Relaxed surfaces of FeCo4 (I4/m)

Miller indices refer to the conventional cell with roughly a = 5.6 Å, c = 3.5 Å. A slab's termination, or an adsorbate's site, needn't be the most stable one. Unless it was free, the lattice is the bulk crystal's, which may come from another functional.

A (121) slab (20 Co and 5 Fe atoms, net moment 47.4 μB), relaxed in RPBE:
25
Lattice="4.3789 0 0 -2.1851 6.3229 0 0 0 22.4318" pbc="T T F"
Fe 3.659 1.256 7.07
Co 1.469 2.539 7.144
Co 1.456 5.044 7.13
Co -0.721 6.307 7.147
Co -0.743 3.804 7.151
Co 2.899 0.007 9.139
Co 0.745 1.26 9.141
Co -1.463 5.076 9.128
Co 2.931 2.505 9.155
Fe 0.732 3.792 9.157
Fe 0 0 11.216
Co 2.184 1.279 11.201
Co -0.02 2.534 11.233
Co 2.214 3.789 11.199
Co 0.009 5.044 11.231
Co 3.657 1.246 13.303
Fe 1.462 2.531 13.274
Co -0.737 3.818 13.277
Co 1.449 5.063 13.291
Co -0.705 6.316 13.293
Co 2.915 0.016 15.285
Co 0.738 1.279 15.302
Co 2.937 2.519 15.281
Co 0.724 3.784 15.288
Fe -1.465 5.067 15.362

A (121) slab with H added as an adsorbate (40 Co, 10 Fe and 1 H atoms, net moment 94.6 μB), relaxed in RPBE with the first 30 atoms held:
51
Lattice="2.1938 6.3229 0 -8.7579 0 0 0 0 22.4318" pbc="T T F"
Fe -5.099 1.256 5.82
Fe -0.72 1.256 5.82
Co -7.288 2.539 5.894
Co -2.91 2.539 5.894
Co -5.122 3.804 5.901
Co -0.743 3.804 5.901
Co -2.923 5.044 5.88
Co 1.456 5.044 5.88
Co -5.1 6.307 5.897
Co -0.721 6.307 5.897
Co -5.859 0.007 7.889
Co -1.48 0.007 7.889
Co -8.013 1.26 7.891
Co -3.634 1.26 7.891
Co -5.827 2.505 7.905
Co -1.448 2.505 7.905
Fe -3.647 3.792 7.907
Fe 0.732 3.792 7.907
Co -5.842 5.076 7.878
Co -1.463 5.076 7.878
Co -6.544 3.789 9.949
Co -2.165 3.789 9.949
Fe -4.379 0 9.966
Fe 0 0 9.966
Co -6.573 1.279 9.951
Co -2.195 1.279 9.951
Co -4.399 2.534 9.983
Co -0.02 2.534 9.983
Co -4.37 5.044 9.981
Co 0.009 5.044 9.981
Co -0.72 1.247 12.048
Fe -7.295 2.53 12.033
Fe -2.916 2.534 12.02
Co -5.113 3.814 12.028
Co -0.729 3.819 12.035
Co -2.93 5.066 12.037
Co 1.446 5.062 12.042
Co -0.706 6.319 12.037
Co -5.107 1.251 12.063
Co -5.091 6.306 12.054
Co -5.842 0.015 14.031
Co -1.466 0.029 14.023
Co -8.022 1.261 14.05
Co -3.646 1.282 14.045
Co -1.434 2.52 14.021
Co -3.636 3.785 14.031
Co -5.819 2.514 14.064
Co 0.725 3.78 14.072
Fe -5.837 5.063 14.12
Fe -1.453 5.069 14.103
H -6.599 3.718 15.059

A (121) slab with H added as an adsorbate (40 Co, 10 Fe and 1 H atoms, net moment 94.6 μB), relaxed in RPBE with the first 30 atoms held:
51
Lattice="2.1938 6.3229 0 -8.7579 0 0 0 0 22.4318" pbc="T T F"
Fe -5.099 1.256 5.82
Fe -0.72 1.256 5.82
Co -7.288 2.539 5.894
Co -2.91 2.539 5.894
Co -5.122 3.804 5.901
Co -0.743 3.804 5.901
Co -2.923 5.044 5.88
Co 1.456 5.044 5.88
Co -5.1 6.307 5.897
Co -0.721 6.307 5.897
Co -5.859 0.007 7.889
Co -1.48 0.007 7.889
Co -8.013 1.26 7.891
Co -3.634 1.26 7.891
Co -5.827 2.505 7.905
Co -1.448 2.505 7.905
Fe -3.647 3.792 7.907
Fe 0.732 3.792 7.907
Co -5.842 5.076 7.878
Co -1.463 5.076 7.878
Co -6.544 3.789 9.949
Co -2.165 3.789 9.949
Fe -4.379 0 9.966
Fe 0 0 9.966
Co -6.573 1.279 9.951
Co -2.195 1.279 9.951
Co -4.399 2.534 9.983
Co -0.02 2.534 9.983
Co -4.37 5.044 9.981
Co 0.009 5.044 9.981
Fe -7.291 2.53 12.019
Fe -2.914 2.528 12.032
Co -5.114 3.819 12.023
Co -0.738 3.808 12.034
Co -2.93 5.061 12.035
Co 1.445 5.064 12.048
Co -5.081 6.316 12.04
Co -0.705 6.311 12.044
Co -5.092 1.246 12.063
Co -0.72 1.245 12.061
Co -5.839 0.013 14.029
Co -8.005 1.274 14.045
Co -5.819 2.518 14.024
Co -3.665 3.789 14.032
Co 0.722 3.775 14.029
Co -1.46 0.001 14.054
Co -3.649 1.277 14.078
Co -1.437 2.513 14.059
Fe -1.473 5.046 14.097
Fe -5.848 5.062 14.105
H -2.184 1.249 15.031

A (121) slab with N added as an adsorbate (40 Co, 10 Fe and 1 N atoms, net moment 92.4 μB), relaxed in RPBE with the first 30 atoms held:
51
Lattice="2.1938 6.3229 0 -8.7579 0 0 0 0 22.4318" pbc="T T F"
Fe -5.099 1.256 5.82
Fe -0.72 1.256 5.82
Co -7.288 2.539 5.894
Co -2.91 2.539 5.894
Co -5.122 3.804 5.901
Co -0.743 3.804 5.901
Co -2.923 5.044 5.88
Co 1.456 5.044 5.88
Co -5.1 6.307 5.897
Co -0.721 6.307 5.897
Co -5.859 0.007 7.889
Co -1.48 0.007 7.889
Co -8.013 1.26 7.891
Co -3.634 1.26 7.891
Co -5.827 2.505 7.905
Co -1.448 2.505 7.905
Fe -3.647 3.792 7.907
Fe 0.732 3.792 7.907
Co -5.842 5.076 7.878
Co -1.463 5.076 7.878
Co -6.544 3.789 9.949
Co -2.165 3.789 9.949
Fe -4.379 0 9.966
Fe 0 0 9.966
Co -6.573 1.279 9.951
Co -2.195 1.279 9.951
Co -4.399 2.534 9.983
Co -0.02 2.534 9.983
Co -4.37 5.044 9.981
Co 0.009 5.044 9.981
Co -0.723 1.251 12.044
Fe -7.295 2.532 12.022
Fe -2.924 2.54 12.037
Co -5.114 3.822 12.033
Co -0.741 3.825 12.034
Co -2.927 5.069 12.043
Co 1.436 5.065 12.035
Co -0.711 6.318 12.045
Co -5.102 1.247 12.058
Co -5.077 6.318 12.055
Co -1.46 0.025 14.013
Co -8.015 1.29 14.033
Co -3.611 1.31 14.028
Co -5.814 2.517 14.004
Co -1.415 2.495 14.016
Co 0.736 3.773 14.028
Co -5.851 0.06 14.099
Co -3.669 3.767 14.098
Fe -5.895 5.075 14.089
Fe -1.377 5.062 14.143
N -2.904 5.069 15.029

A (121) slab with N added as an adsorbate (40 Co, 10 Fe and 1 N atoms, net moment 92.5 μB), relaxed in RPBE with the first 30 atoms held:
51
Lattice="2.1938 6.3229 0 -8.7579 0 0 0 0 22.4318" pbc="T T F"
Fe -5.099 1.256 5.82
Fe -0.72 1.256 5.82
Co -7.288 2.539 5.894
Co -2.91 2.539 5.894
Co -5.122 3.804 5.901
Co -0.743 3.804 5.901
Co -2.923 5.044 5.88
Co 1.456 5.044 5.88
Co -5.1 6.307 5.897
Co -0.721 6.307 5.897
Co -5.859 0.007 7.889
Co -1.48 0.007 7.889
Co -8.013 1.26 7.891
Co -3.634 1.26 7.891
Co -5.827 2.505 7.905
Co -1.448 2.505 7.905
Fe -3.647 3.792 7.907
Fe 0.732 3.792 7.907
Co -5.842 5.076 7.878
Co -1.463 5.076 7.878
Co -6.544 3.789 9.949
Co -2.165 3.789 9.949
Fe -4.379 0 9.966
Fe 0 0 9.966
Co -6.573 1.279 9.951
Co -2.195 1.279 9.951
Co -4.399 2.534 9.983
Co -0.02 2.534 9.983
Co -4.37 5.044 9.981
Co 0.009 5.044 9.981
Fe -7.295 2.531 12.036
Fe -2.921 2.532 12.019
Co -5.117 3.81 12.035
Co -0.727 3.816 12.033
Co -2.928 5.065 12.033
Co 1.445 5.059 12.049
Co -5.086 6.32 12.043
Co -0.702 6.311 12.032
Co -0.718 1.247 12.056
Co -5.104 1.257 12.058
Co -1.463 0.018 14.012
Co -3.638 1.26 14.028
Co -1.488 2.515 14.015
Co -3.649 3.783 14.017
Co -3.617 6.297 14.019
Co -8.055 1.23 14.116
Co -5.774 2.512 14.11
Co 0.711 3.825 14.115
Fe -5.821 5.082 14.076
Fe -1.458 5.064 14.088
N -7.28 2.522 15.031

A (121) slab with N added as an adsorbate (40 Co, 10 Fe and 1 N atoms, net moment 92.6 μB), relaxed in RPBE with the first 30 atoms held:
51
Lattice="2.1938 6.3229 0 -8.7579 0 0 0 0 22.4318" pbc="T T F"
Fe -5.099 1.256 5.82
Fe -0.72 1.256 5.82
Co -7.288 2.539 5.894
Co -2.91 2.539 5.894
Co -5.122 3.804 5.901
Co -0.743 3.804 5.901
Co -2.923 5.044 5.88
Co 1.456 5.044 5.88
Co -5.1 6.307 5.897
Co -0.721 6.307 5.897
Co -5.859 0.007 7.889
Co -1.48 0.007 7.889
Co -8.013 1.26 7.891
Co -3.634 1.26 7.891
Co -5.827 2.505 7.905
Co -1.448 2.505 7.905
Fe -3.647 3.792 7.907
Fe 0.732 3.792 7.907
Co -5.842 5.076 7.878
Co -1.463 5.076 7.878
Co -6.544 3.789 9.949
Co -2.165 3.789 9.949
Fe -4.379 0 9.966
Fe 0 0 9.966
Co -6.573 1.279 9.951
Co -2.195 1.279 9.951
Co -4.399 2.534 9.983
Co -0.02 2.534 9.983
Co -4.37 5.044 9.981
Co 0.009 5.044 9.981
Co -0.73 1.245 12.042
Fe -7.288 2.527 12.029
Fe -2.915 2.528 12.03
Co -5.113 3.816 12.031
Co -0.73 3.812 12.015
Co 1.452 5.054 12.038
Co -5.081 6.312 12.047
Co -0.709 6.315 12.049
Co -5.099 1.245 12.06
Co -2.929 5.067 12.05
Co -1.452 0.002 14.017
Co -8.071 1.289 14.035
Co -1.442 2.517 14.015
Co -3.619 3.812 14.02
Co 0.723 3.786 14.026
Co -3.59 1.273 14.122
Co -5.852 2.574 14.108
Fe -1.435 5.027 14.092
Fe -5.849 5.07 14.091
Co -3.682 6.302 14.102
N -5.101 1.264 15.028
